Relaxed structures from a DFT study of N on Se's site in free-standing monolayer 2H-MoSe2

They can include metastable forms and reference structures, such as a clean host or a free molecule. Learned potentials proposed many of the starting structures, and made any amorphous part.

A slab (Mo36NSe71, charge +2, net moment 1 μB), relaxed in r2SCAN+rVV10:
108
Lattice="19.822 0 0 -9.911 17.1663 0 0 0 19" pbc="T T F"
Se 0.001 1.906 7.673
Se 3.314 1.905 7.955
Se 6.62 1.906 7.996
Se 9.911 1.908 8.005
Se 13.206 1.907 7.994
Se 16.511 1.904 7.953
Se -1.654 4.782 7.955
Se 1.657 4.779 7.956
Se 4.958 4.768 7.987
Se 8.26 4.773 8.004
Se 11.565 4.771 8.003
Se 14.864 4.768 7.987
Se -3.302 7.64 7.993
Se 3.306 7.641 7.995
Se 6.613 7.629 8.005
Se 9.911 7.627 8.009
Se 13.212 7.632 8.004
Se 0 7.65 7.971
Se -4.959 10.487 8.003
Se -1.653 10.499 7.999
Se 1.657 10.497 7.998
Se 4.958 10.488 8.004
Se 8.26 10.491 8.003
Se 11.565 10.489 8.004
Se -6.6 13.346 7.992
Se -3.296 13.348 8
Se 0 13.35 8
Se 3.299 13.35 7.998
Se 6.603 13.345 7.992
Se 9.911 13.347 7.988
Se -8.247 16.205 7.956
Se -4.937 16.2 7.974
Se -1.646 16.214 7.997
Se 1.649 16.211 7.997
Se 4.937 16.2 7.976
Se 8.251 16.206 7.955
Mo 0.001 0.124 9.543
Mo -1.54 2.799 9.543
Mo 1.541 2.797 9.545
Mo 3.311 0.001 9.613
Mo 16.515 0 9.612
Mo 4.945 2.852 9.634
Mo 14.882 2.851 9.633
Mo -3.295 5.718 9.633
Mo 0.003 5.727 9.611
Mo 3.295 5.718 9.634
Mo -1.644 8.583 9.65
Mo -8.257 14.317 9.634
Mo 8.259 14.321 9.633
Mo 13.218 0 9.65
Mo 8.259 2.867 9.662
Mo 11.565 2.864 9.661
Mo 6.598 5.717 9.66
Mo 9.914 5.718 9.667
Mo 13.223 5.72 9.659
Mo -4.952 8.578 9.661
Mo 1.644 8.582 9.65
Mo 4.958 8.578 9.662
Mo 8.261 8.587 9.667
Mo 11.562 8.584 9.667
Mo -3.308 11.443 9.661
Mo 0.004 11.442 9.66
Mo 3.307 11.446 9.661
Mo 6.609 11.448 9.661
Mo 9.913 11.448 9.659
Mo -6.607 11.45 9.661
Mo -4.954 14.307 9.65
Mo -1.648 14.31 9.66
Mo 1.65 14.306 9.66
Mo 4.959 14.304 9.65
Mo -3.307 17.162 9.651
Mo 0.003 17.164 9.661
N -0.001 1.904 10.394
Se 3.229 1.907 11.246
Se 16.597 1.906 11.246
Se -1.614 4.707 11.243
Se 1.616 4.705 11.244
Se -8.292 16.277 11.243
Se 8.295 16.279 11.244
Se 6.593 1.905 11.307
Se 9.912 1.907 11.321
Se 13.233 1.907 11.307
Se 4.933 4.754 11.304
Se 8.252 4.769 11.324
Se 11.573 4.767 11.324
Se 14.889 4.754 11.302
Se -3.288 7.616 11.308
Se 0 7.613 11.304
Se 3.292 7.618 11.307
Se 6.606 7.625 11.323
Se 9.911 7.628 11.327
Se 13.22 7.627 11.323
Se -4.957 10.487 11.322
Se -1.651 10.488 11.316
Se 1.655 10.486 11.317
Se 4.957 10.488 11.321
Se 8.261 10.5 11.324
Se 11.565 10.498 11.323
Se 0 13.35 11.32
Se -6.613 13.37 11.31
Se -3.304 13.355 11.316
Se 3.307 13.357 11.317
Se 6.617 13.368 11.309
Se 9.911 13.376 11.301
Se -4.969 16.218 11.303
Se -1.656 16.217 11.319
Se 1.66 16.214 11.318
Se 4.97 16.219 11.3

A slab (Mo36NSe71, charge +1), relaxed in r2SCAN+rVV10:
108
Lattice="19.822 0 0 -9.911 17.1663 0 0 0 19" pbc="T T F"
Se 0.001 1.907 7.674
Se 3.316 1.904 7.957
Se 6.618 1.904 7.996
Se 9.911 1.91 8.006
Se 13.205 1.904 7.995
Se 16.507 1.903 7.955
Se -1.654 4.78 7.955
Se 1.656 4.78 7.957
Se 4.959 4.77 7.989
Se 8.261 4.77 8.007
Se 11.561 4.77 8.006
Se 14.863 4.77 7.988
Se -3.306 7.639 7.995
Se 3.307 7.64 7.995
Se 6.611 7.629 8.006
Se 9.912 7.629 8.011
Se 13.212 7.63 8.006
Se 0.001 7.653 7.975
Se -4.957 10.489 8.006
Se -1.653 10.497 8
Se 1.654 10.497 8
Se 4.959 10.489 8.005
Se 8.261 10.487 8.006
Se 11.562 10.487 8.006
Se -6.599 13.343 7.996
Se -3.298 13.347 8
Se 3.299 13.346 8
Se 6.6 13.343 7.995
Se 9.912 13.347 7.989
Se 0.001 13.351 8.002
Se -8.249 16.204 7.957
Se -4.935 16.201 7.976
Se -1.645 16.21 8
Se 1.646 16.21 8
Se 4.936 16.2 7.975
Se 8.251 16.203 7.956
Mo 0 0.126 9.543
Mo -1.542 2.798 9.542
Mo 1.543 2.798 9.544
Mo 4.946 2.854 9.634
Mo 14.878 2.854 9.633
Mo -3.292 5.715 9.633
Mo 0.001 5.727 9.611
Mo 3.293 5.716 9.634
Mo -1.648 8.582 9.65
Mo -8.258 14.318 9.634
Mo 4.955 14.308 9.65
Mo 8.259 14.317 9.633
Mo -6.603 17.164 9.611
Mo 3.307 17.163 9.65
Mo 6.604 17.164 9.61
Mo 9.911 0.002 9.662
Mo 8.257 2.862 9.662
Mo 11.566 2.862 9.662
Mo 6.602 5.718 9.66
Mo 9.912 5.721 9.668
Mo 13.221 5.718 9.66
Mo -4.954 8.58 9.662
Mo 1.649 8.582 9.65
Mo 4.956 8.58 9.662
Mo 8.259 8.583 9.668
Mo 11.564 8.583 9.668
Mo -6.609 11.446 9.662
Mo -3.305 11.443 9.662
Mo 0.001 11.444 9.66
Mo 3.306 11.443 9.661
Mo 6.61 11.446 9.662
Mo 9.912 11.451 9.66
Mo -4.954 14.308 9.651
Mo -1.651 14.305 9.66
Mo 1.652 14.305 9.66
Mo -3.306 17.164 9.651
N -0.001 1.907 10.391
Se 3.232 1.905 11.242
Se 16.593 1.905 11.242
Se -1.613 4.705 11.242
Se 1.614 4.706 11.242
Se -8.294 16.277 11.242
Se 8.294 16.277 11.241
Se 6.591 1.904 11.306
Se 9.912 1.908 11.32
Se 13.233 1.904 11.306
Se 4.934 4.756 11.301
Se 8.253 4.766 11.322
Se 11.57 4.766 11.322
Se 14.889 4.755 11.3
Se -3.291 7.615 11.306
Se 0.001 7.614 11.3
Se 3.293 7.616 11.306
Se 6.603 7.625 11.322
Se 9.912 7.629 11.326
Se 13.22 7.624 11.322
Se -4.956 10.489 11.32
Se -1.65 10.486 11.316
Se 1.652 10.486 11.316
Se 4.957 10.489 11.32
Se 8.261 10.496 11.322
Se 11.562 10.496 11.322
Se -6.613 13.368 11.306
Se -3.306 13.354 11.316
Se 0.001 13.351 11.319
Se 3.308 13.354 11.315
Se 6.614 13.368 11.306
Se 9.911 13.376 11.3
Se -4.968 16.22 11.301
Se -1.655 16.214 11.316
Se 1.657 16.214 11.316
Se 4.969 16.22 11.299

A slab (Mo36NSe71, net moment 1 μB), relaxed in r2SCAN+rVV10:
108
Lattice="19.822 0 0 -9.911 17.1663 0 0 0 19" pbc="T T F"
Se 0.001 1.907 7.679
Se 3.308 1.909 7.946
Se 16.515 1.909 7.944
Se -1.654 4.771 7.944
Se 1.656 4.77 7.945
Se -8.258 16.209 7.945
Se 8.26 16.208 7.945
Se 6.611 1.907 7.991
Se 9.912 1.909 8.003
Se 13.213 1.907 7.99
Se 4.96 4.77 7.982
Se 8.261 4.769 8.004
Se 11.562 4.769 8.004
Se 14.863 4.77 7.982
Se -3.304 7.632 7.99
Se 0.001 7.642 7.971
Se 3.306 7.632 7.99
Se 6.609 7.63 8.004
Se 9.912 7.629 8.009
Se 13.214 7.63 8.004
Se -4.957 10.489 8.003
Se -1.652 10.493 7.997
Se 1.654 10.493 7.997
Se 4.958 10.489 8.003
Se 8.26 10.489 8.004
Se 11.564 10.489 8.004
Se -6.605 13.349 7.99
Se -3.301 13.349 7.997
Se 3.302 13.349 7.997
Se 6.606 13.349 7.99
Se 9.912 13.347 7.982
Se 0 13.351 7.999
Se -4.944 16.206 7.972
Se -1.648 16.212 7.997
Se 1.649 16.212 7.997
Se 4.945 16.206 7.971
Mo 0 0.134 9.533
Mo -1.535 2.794 9.532
Mo 1.536 2.794 9.534
Mo 3.298 0.004 9.604
Mo 6.6 0 9.645
Mo 13.223 -0.001 9.645
Mo 16.525 0.004 9.603
Mo 4.939 2.86 9.629
Mo 14.885 2.86 9.628
Mo -3.294 5.707 9.628
Mo 0.001 5.714 9.603
Mo 3.295 5.708 9.628
Mo -1.647 8.576 9.645
Mo 1.649 8.576 9.645
Mo -8.266 14.32 9.628
Mo -4.959 14.312 9.645
Mo 4.96 14.312 9.645
Mo 8.267 14.32 9.628
Mo 9.912 0.001 9.657
Mo 8.254 2.86 9.658
Mo 11.57 2.86 9.657
Mo 6.602 5.718 9.656
Mo 9.912 5.72 9.664
Mo 13.222 5.718 9.655
Mo -4.951 8.578 9.657
Mo 4.952 8.578 9.658
Mo 8.259 8.584 9.664
Mo 11.565 8.584 9.664
Mo -6.609 11.45 9.658
Mo -3.304 11.443 9.657
Mo 0.001 11.443 9.655
Mo 3.306 11.443 9.657
Mo 6.61 11.449 9.657
Mo 9.912 11.451 9.655
Mo -1.652 14.305 9.656
Mo 1.653 14.305 9.655
N 0 1.907 10.442
Se 3.216 1.911 11.242
Se 16.608 1.911 11.242
Se -1.61 4.689 11.242
Se 1.611 4.69 11.242
Se -8.307 16.287 11.242
Se 8.307 16.287 11.242
Se 6.581 1.906 11.301
Se 9.912 1.907 11.314
Se 13.243 1.906 11.3
Se 4.933 4.755 11.297
Se 8.252 4.765 11.317
Se 11.571 4.765 11.316
Se 14.891 4.754 11.296
Se -3.289 7.606 11.301
Se 0.001 7.6 11.291
Se 3.29 7.606 11.301
Se 6.601 7.624 11.317
Se 9.912 7.629 11.321
Se 13.222 7.624 11.316
Se -4.955 10.49 11.314
Se -1.65 10.481 11.309
Se 1.652 10.481 11.309
Se 4.957 10.49 11.314
Se 8.261 10.499 11.317
Se 11.563 10.499 11.317
Se -6.62 13.375 11.301
Se -3.31 13.357 11.309
Se 0.001 13.351 11.313
Se 3.312 13.357 11.309
Se 6.621 13.375 11.301
Se 9.911 13.379 11.297
Se -4.98 16.227 11.291
Se -1.659 16.216 11.309
Se 1.661 16.216 11.309
Se 4.981 16.227 11.29

A slab (Mo36NSe71, charge +1), relaxed in HSE06:
108
Lattice="19.6876 0 0 -9.8438 17.05 0 0 0 19" pbc="T T F"
Se 0.001 1.894 7.687
Se 3.295 1.889 7.959
Se 6.573 1.892 7.996
Se 9.844 1.897 8.006
Se 13.115 1.892 7.996
Se 16.393 1.889 7.958
Se 4.925 4.738 7.989
Se 8.205 4.738 8.007
Se 11.483 4.738 8.007
Se 14.763 4.738 7.988
Se -1.643 4.75 7.959
Se 1.643 4.751 7.959
Se -3.284 7.588 7.996
Se 0 7.603 7.976
Se 3.284 7.588 7.996
Se 6.565 7.578 8.007
Se 9.844 7.578 8.011
Se 13.123 7.578 8.007
Se -4.924 10.418 8.006
Se -1.642 10.426 8.001
Se 1.642 10.426 8.001
Se 4.925 10.418 8.006
Se 8.204 10.417 8.007
Se 11.484 10.417 8.007
Se -6.555 13.253 7.996
Se -3.276 13.256 8.001
Se 0 13.261 8.003
Se 3.276 13.256 8.001
Se 6.555 13.253 7.996
Se 9.844 13.258 7.989
Se -8.191 16.094 7.959
Se -4.9 16.09 7.977
Se -1.634 16.1 8.001
Se 1.634 16.101 8.001
Se 4.9 16.09 7.976
Se 8.192 16.094 7.959
Mo 0 0.122 9.54
Mo -1.535 2.781 9.539
Mo 1.535 2.78 9.541
Mo 4.911 2.835 9.628
Mo 14.778 2.836 9.628
Mo -3.27 5.676 9.628
Mo 0 5.692 9.607
Mo 3.27 5.678 9.628
Mo -1.637 8.525 9.645
Mo 1.638 8.525 9.644
Mo -8.203 14.221 9.628
Mo -4.92 14.211 9.645
Mo 4.921 14.211 9.644
Mo 8.203 14.221 9.628
Mo -6.555 17.046 9.607
Mo -3.283 17.047 9.645
Mo 3.283 17.047 9.644
Mo 6.555 17.046 9.607
Mo 9.844 0.002 9.655
Mo 8.201 2.843 9.656
Mo 11.488 2.843 9.656
Mo 6.556 5.679 9.653
Mo 9.844 5.683 9.661
Mo 13.132 5.679 9.654
Mo -4.921 8.522 9.656
Mo 4.921 8.522 9.655
Mo 8.203 8.525 9.661
Mo 11.485 8.525 9.661
Mo -6.565 11.369 9.656
Mo -3.283 11.365 9.656
Mo 0 11.367 9.654
Mo 3.283 11.366 9.655
Mo 6.565 11.369 9.655
Mo 9.844 11.374 9.654
Mo -1.64 14.208 9.654
Mo 1.64 14.208 9.654
N 0 1.894 10.373
Se 3.214 1.89 11.231
Se 16.475 1.89 11.231
Se -1.603 4.679 11.231
Se 1.603 4.68 11.23
Se -8.233 16.163 11.231
Se 8.233 16.164 11.231
Se 6.546 1.892 11.293
Se 9.844 1.896 11.307
Se 13.143 1.892 11.293
Se 4.9 4.724 11.289
Se 8.197 4.735 11.308
Se 11.491 4.734 11.308
Se 14.787 4.724 11.289
Se -3.27 7.564 11.293
Se 0 7.566 11.288
Se 3.271 7.565 11.293
Se 6.558 7.573 11.308
Se 9.844 7.578 11.313
Se 13.13 7.573 11.309
Se -4.923 10.418 11.307
Se -1.64 10.415 11.303
Se 1.64 10.415 11.303
Se 4.924 10.419 11.307
Se 8.205 10.426 11.308
Se 11.483 10.426 11.309
Se -6.568 13.277 11.293
Se -3.284 13.263 11.303
Se 0 13.261 11.306
Se 3.285 13.263 11.303
Se 6.569 13.277 11.293
Se 9.844 13.286 11.289
Se -4.931 16.108 11.289
Se -1.644 16.104 11.303
Se 1.645 16.104 11.303
Se 4.932 16.109 11.288

A slab (Mo36NSe71, net moment 1 μB), relaxed in HSE06:
108
Lattice="19.6876 0 0 -9.8438 17.05 0 0 0 19" pbc="T T F"
Se 0.001 1.894 7.692
Se 3.286 1.896 7.946
Se 16.402 1.894 7.944
Se -1.643 4.74 7.945
Se 1.644 4.74 7.946
Se -8.201 16.099 7.945
Se 8.202 16.098 7.945
Se 6.566 1.894 7.991
Se 9.844 1.896 8.003
Se 13.123 1.895 7.991
Se 4.927 4.738 7.982
Se 8.205 4.737 8.005
Se 11.484 4.737 8.005
Se 14.762 4.739 7.982
Se -3.282 7.58 7.991
Se 0 7.592 7.972
Se 3.283 7.581 7.991
Se 6.564 7.579 8.005
Se 9.844 7.578 8.01
Se 13.124 7.579 8.005
Se -4.923 10.418 8.004
Se -1.641 10.422 7.998
Se 1.642 10.423 7.998
Se 4.924 10.418 8.003
Se 8.203 10.418 8.005
Se 11.485 10.418 8.005
Se -6.561 13.258 7.991
Se -3.279 13.258 7.998
Se 0 13.261 8
Se 3.279 13.258 7.998
Se 6.561 13.258 7.99
Se 9.844 13.256 7.982
Se -4.909 16.096 7.972
Se -1.637 16.102 7.998
Se 1.637 16.102 7.998
Se 4.91 16.095 7.971
Mo 0 0.128 9.528
Mo -1.531 2.777 9.526
Mo 1.529 2.778 9.529
Mo 3.277 0.003 9.597
Mo 6.555 0 9.638
Mo 13.132 -0.001 9.638
Mo 16.411 0.003 9.597
Mo 4.905 2.842 9.621
Mo 14.785 2.842 9.621
Mo -3.272 5.667 9.621
Mo 0 5.678 9.597
Mo 3.273 5.669 9.621
Mo 6.557 5.68 9.649
Mo 13.132 5.68 9.649
Mo -1.636 8.519 9.638
Mo 1.637 8.519 9.638
Mo 0 11.366 9.649
Mo 9.844 11.374 9.649
Mo -8.212 14.224 9.621
Mo -4.925 14.215 9.638
Mo -1.641 14.209 9.649
Mo 1.642 14.209 9.649
Mo 4.926 14.215 9.638
Mo 8.212 14.223 9.621
Mo 9.844 0.001 9.65
Mo 8.198 2.841 9.651
Mo 11.491 2.841 9.651
Mo 9.844 5.682 9.658
Mo -4.918 8.52 9.651
Mo 4.919 8.521 9.651
Mo 8.203 8.525 9.658
Mo 11.486 8.525 9.658
Mo -6.564 11.372 9.651
Mo -3.282 11.366 9.651
Mo 3.283 11.366 9.65
Mo 6.565 11.372 9.651
N 0.001 1.894 10.43
Se 3.197 1.897 11.229
Se 16.493 1.897 11.229
Se -1.599 4.66 11.229
Se 1.6 4.662 11.229
Se -8.248 16.176 11.229
Se 8.248 16.175 11.229
Se 6.535 1.894 11.287
Se 9.844 1.895 11.3
Se 13.153 1.894 11.286
Se 4.899 4.723 11.283
Se 8.196 4.733 11.303
Se 11.493 4.732 11.303
Se 14.79 4.722 11.283
Se -3.267 7.553 11.287
Se 0 7.55 11.277
Se 3.268 7.554 11.287
Se 6.556 7.573 11.303
Se 9.844 7.578 11.308
Se 13.132 7.573 11.303
Se -4.922 10.419 11.3
Se -1.639 10.41 11.296
Se 1.64 10.411 11.295
Se 4.923 10.419 11.3
Se 8.204 10.428 11.303
Se 11.484 10.428 11.303
Se -6.576 13.285 11.286
Se -3.288 13.266 11.296
Se 0 13.261 11.299
Se 3.289 13.266 11.295
Se 6.576 13.285 11.287
Se 9.844 13.288 11.283
Se -4.946 16.117 11.277
Se -1.649 16.106 11.295
Se 1.649 16.106 11.295
Se 4.946 16.116 11.277

A slab (Mo36NSe71, charge -1), relaxed in r2SCAN+rVV10:
108
Lattice="19.822 0 0 -9.911 17.1663 0 0 0 19" pbc="T T F"
Se 0.001 1.907 7.675
Se 3.298 1.916 7.947
Se 16.525 1.916 7.945
Se -1.656 4.759 7.946
Se 1.658 4.758 7.947
Se -8.27 16.213 7.947
Se 8.271 16.213 7.946
Se 6.605 1.908 7.994
Se 9.911 1.908 8.009
Se 13.218 1.908 7.993
Se 4.962 4.772 7.984
Se 8.261 4.767 8.01
Se 11.562 4.767 8.01
Se 14.861 4.772 7.984
Se -3.302 7.626 7.994
Se 0.001 7.632 7.977
Se 3.304 7.626 7.994
Se 6.608 7.631 8.01
Se 9.912 7.629 8.016
Se 13.216 7.631 8.01
Se -4.955 10.49 8.009
Se -1.652 10.491 8.004
Se 1.653 10.49 8.004
Se 4.957 10.49 8.009
Se 8.258 10.49 8.01
Se 11.565 10.49 8.011
Se 9.912 13.344 7.984
Se -6.609 13.353 7.994
Se -3.303 13.351 8.005
Se 0 13.351 8.006
Se 3.304 13.351 8.004
Se 6.61 13.353 7.994
Se -4.953 16.211 7.978
Se -1.651 16.213 8.004
Se 1.652 16.213 8.004
Se 4.954 16.211 7.976
Mo 0 0.156 9.534
Mo -1.517 2.783 9.533
Mo 1.517 2.783 9.534
Mo 3.287 0.009 9.606
Mo 13.227 0.001 9.649
Mo 16.535 0.009 9.605
Mo 4.938 2.868 9.632
Mo 14.885 2.868 9.631
Mo 0.001 5.703 9.606
Mo 3.302 5.703 9.632
Mo 16.522 5.703 9.631
Mo -1.646 8.572 9.65
Mo 1.648 8.572 9.65
Mo 4.964 14.315 9.649
Mo 8.275 14.317 9.632
Mo 11.548 14.317 9.632
Mo 6.595 0.001 9.65
Mo 9.912 0 9.662
Mo 8.252 2.857 9.662
Mo 11.572 2.857 9.662
Mo 6.602 5.719 9.66
Mo 9.912 5.719 9.669
Mo 13.221 5.719 9.659
Mo -4.948 8.578 9.662
Mo 4.949 8.578 9.663
Mo 8.258 8.584 9.67
Mo 11.566 8.584 9.67
Mo -3.303 11.444 9.663
Mo 0.001 11.442 9.661
Mo 3.305 11.444 9.662
Mo -6.607 11.453 9.663
Mo 6.609 11.453 9.662
Mo 9.912 11.45 9.66
Mo -4.962 14.315 9.65
Mo -1.653 14.306 9.661
Mo 1.654 14.306 9.661
N -0.001 1.908 10.501
Se 3.201 1.92 11.249
Se 16.622 1.919 11.248
Se -1.61 4.673 11.248
Se 1.611 4.672 11.249
Se -8.322 16.296 11.249
Se 8.322 16.296 11.248
Se 6.573 1.908 11.306
Se 9.912 1.906 11.318
Se 13.251 1.908 11.305
Se 4.933 4.755 11.302
Se 8.252 4.763 11.32
Se 11.572 4.763 11.32
Se 14.89 4.755 11.3
Se -3.286 7.598 11.305
Se 0.001 7.587 11.292
Se 3.288 7.598 11.306
Se 6.599 7.625 11.321
Se 9.912 7.629 11.325
Se 13.224 7.624 11.32
Se -4.954 10.49 11.318
Se -1.65 10.478 11.313
Se 1.651 10.478 11.313
Se 4.955 10.491 11.318
Se 8.259 10.5 11.321
Se 11.564 10.5 11.321
Se -6.625 13.381 11.306
Se -3.313 13.359 11.313
Se 0.001 13.351 11.317
Se 3.315 13.359 11.313
Se 6.626 13.381 11.305
Se 9.912 13.378 11.301
Se -4.992 16.234 11.293
Se -1.663 16.218 11.313
Se 1.664 16.217 11.313
Se 4.993 16.234 11.291

A slab (Mo36NSe71, charge -1), relaxed in HSE06:
108
Lattice="19.6876 0 0 -9.8438 17.05 0 0 0 19" pbc="T T F"
Se 0 1.894 7.686
Se 3.275 1.903 7.95
Se 6.56 1.896 7.997
Se 9.845 1.895 8.012
Se 13.129 1.895 7.998
Se 16.413 1.902 7.951
Se -1.644 4.726 7.95
Se 1.645 4.726 7.95
Se 4.93 4.741 7.986
Se 8.206 4.735 8.013
Se 11.483 4.735 8.013
Se 14.759 4.74 7.987
Se -3.28 7.574 7.998
Se 0.001 7.581 7.98
Se 3.281 7.575 7.997
Se 6.563 7.58 8.013
Se 9.844 7.578 8.018
Se 13.126 7.58 8.013
Se -4.922 10.419 8.012
Se -1.64 10.42 8.008
Se 1.642 10.42 8.008
Se 4.923 10.419 8.012
Se 8.202 10.418 8.013
Se 11.487 10.418 8.013
Se -6.565 13.263 7.997
Se -3.281 13.26 8.008
Se 0.001 13.261 8.01
Se 3.282 13.261 8.008
Se 6.566 13.263 7.998
Se 9.844 13.252 7.987
Se -8.213 16.104 7.95
Se -4.919 16.101 7.98
Se -1.639 16.103 8.008
Se 1.641 16.103 8.008
Se 4.92 16.101 7.981
Se 8.214 16.104 7.951
Mo 0 0.155 9.531
Mo -1.507 2.765 9.531
Mo 1.507 2.764 9.531
Mo 3.267 0.008 9.602
Mo 6.551 0.001 9.645
Mo 13.138 0.001 9.646
Mo 16.421 0.008 9.603
Mo 4.904 2.851 9.627
Mo 14.784 2.851 9.628
Mo 0.001 5.666 9.602
Mo 3.281 5.663 9.627
Mo 16.408 5.663 9.628
Mo -1.635 8.514 9.646
Mo 1.636 8.514 9.646
Mo -4.929 14.218 9.645
Mo 4.93 14.218 9.646
Mo 8.221 14.219 9.628
Mo 11.468 14.219 9.627
Mo 9.844 0.001 9.659
Mo 8.196 2.838 9.658
Mo 11.493 2.838 9.658
Mo 6.559 5.681 9.655
Mo 9.844 5.681 9.665
Mo 13.13 5.68 9.655
Mo -4.915 8.52 9.658
Mo 4.916 8.52 9.658
Mo 8.202 8.526 9.665
Mo 11.487 8.526 9.665
Mo -6.563 11.375 9.658
Mo -3.281 11.366 9.658
Mo 0 11.365 9.658
Mo 3.282 11.366 9.659
Mo 6.564 11.375 9.658
Mo 9.844 11.372 9.655
Mo -1.642 14.209 9.658
Mo 1.643 14.209 9.658
N 0.001 1.894 10.493
Se 3.18 1.907 11.238
Se 16.509 1.907 11.238
Se -1.6 4.642 11.238
Se 1.602 4.642 11.238
Se -8.264 16.184 11.238
Se 8.265 16.184 11.238
Se 6.528 1.897 11.293
Se 9.844 1.894 11.307
Se 13.161 1.896 11.294
Se 4.901 4.724 11.29
Se 8.196 4.731 11.309
Se 11.493 4.731 11.309
Se 14.788 4.724 11.29
Se -3.265 7.546 11.293
Se 0.001 7.536 11.282
Se 3.266 7.546 11.293
Se 6.555 7.573 11.309
Se 9.844 7.578 11.314
Se 13.134 7.573 11.309
Se -4.921 10.419 11.307
Se -1.639 10.407 11.302
Se 1.64 10.406 11.302
Se 4.922 10.419 11.307
Se 8.204 10.429 11.309
Se 11.485 10.429 11.309
Se -6.581 13.291 11.293
Se -3.291 13.268 11.302
Se 0 13.261 11.307
Se 3.292 13.268 11.302
Se 6.583 13.291 11.294
Se 9.844 13.286 11.29
Se -4.957 16.123 11.281
Se -1.652 16.108 11.302
Se 1.653 16.108 11.302
Se 4.958 16.123 11.282

A slab (Mo36NSe71, charge -2, net moment 1 μB), relaxed in r2SCAN+rVV10:
108
Lattice="19.822 0 0 -9.911 17.1663 0 0 0 19" pbc="T T F"
Se 0.002 1.909 7.674
Se -1.657 4.761 7.948
Se 1.658 4.759 7.949
Se -8.27 16.211 7.95
Se 3.298 1.916 7.95
Se 6.605 1.908 7.998
Se 9.912 1.908 8.013
Se 13.218 1.908 7.996
Se 16.526 1.916 7.95
Se 4.961 4.771 7.99
Se 8.26 4.766 8.016
Se 11.562 4.766 8.015
Se 14.861 4.772 7.989
Se -3.302 7.626 7.997
Se 0.001 7.632 7.981
Se 3.303 7.626 7.998
Se 6.607 7.63 8.016
Se 9.912 7.63 8.02
Se 13.215 7.631 8.015
Se -4.956 10.49 8.015
Se -1.652 10.491 8.008
Se 1.653 10.49 8.009
Se 4.957 10.491 8.014
Se 8.257 10.49 8.015
Se 11.565 10.489 8.015
Se 9.912 13.344 7.989
Se -6.609 13.353 7.997
Se -3.303 13.351 8.009
Se 0.001 13.353 8.01
Se 3.305 13.352 8.008
Se 6.611 13.353 7.996
Se -4.953 16.212 7.982
Se -1.652 16.213 8.009
Se 1.653 16.213 8.008
Se 4.956 16.212 7.982
Se 8.272 16.212 7.951
Mo 0.002 0.16 9.535
Mo -1.513 2.784 9.533
Mo 1.517 2.784 9.533
Mo 3.285 0.01 9.607
Mo 16.539 0.011 9.607
Mo 4.938 2.865 9.635
Mo 14.884 2.865 9.634
Mo 0 5.702 9.606
Mo 3.298 5.704 9.634
Mo 16.523 5.705 9.633
Mo 8.273 14.315 9.634
Mo 11.55 14.315 9.634
Mo 6.595 0.004 9.652
Mo 9.912 0.001 9.664
Mo 13.228 0.005 9.651
Mo 8.25 2.854 9.665
Mo 11.573 2.855 9.664
Mo 6.601 5.718 9.662
Mo 9.912 5.721 9.672
Mo 13.221 5.719 9.662
Mo -4.946 8.575 9.665
Mo -1.648 8.571 9.651
Mo 1.649 8.57 9.651
Mo 4.946 8.577 9.665
Mo 8.259 8.584 9.672
Mo 11.565 8.584 9.672
Mo -3.302 11.445 9.664
Mo 0.001 11.444 9.663
Mo 3.305 11.445 9.664
Mo -6.609 11.456 9.665
Mo 6.609 11.455 9.665
Mo 9.912 11.45 9.662
Mo -4.964 14.314 9.651
Mo -1.652 14.306 9.663
Mo 1.654 14.306 9.663
Mo 4.967 14.314 9.651
N 0 1.909 10.5
Se 3.199 1.92 11.248
Se 16.624 1.921 11.247
Se -1.612 4.673 11.247
Se 1.611 4.672 11.248
Se -8.323 16.294 11.247
Se 8.325 16.295 11.247
Se 6.573 1.907 11.307
Se 9.913 1.907 11.318
Se 13.25 1.908 11.307
Se 4.932 4.755 11.3
Se 8.251 4.762 11.32
Se 11.572 4.762 11.32
Se 14.892 4.755 11.3
Se -3.286 7.598 11.306
Se 0.001 7.587 11.291
Se 3.286 7.599 11.306
Se 6.599 7.624 11.32
Se 9.912 7.63 11.326
Se 13.223 7.624 11.32
Se -4.954 10.491 11.316
Se -1.65 10.478 11.312
Se 1.651 10.477 11.312
Se 4.956 10.492 11.318
Se 8.259 10.5 11.32
Se 11.564 10.499 11.321
Se -6.625 13.381 11.307
Se -3.313 13.359 11.312
Se 0.002 13.353 11.317
Se 3.315 13.36 11.312
Se 6.626 13.38 11.307
Se 9.912 13.378 11.301
Se -4.993 16.235 11.291
Se -1.664 16.218 11.312
Se 1.665 16.218 11.312
Se 4.996 16.235 11.29
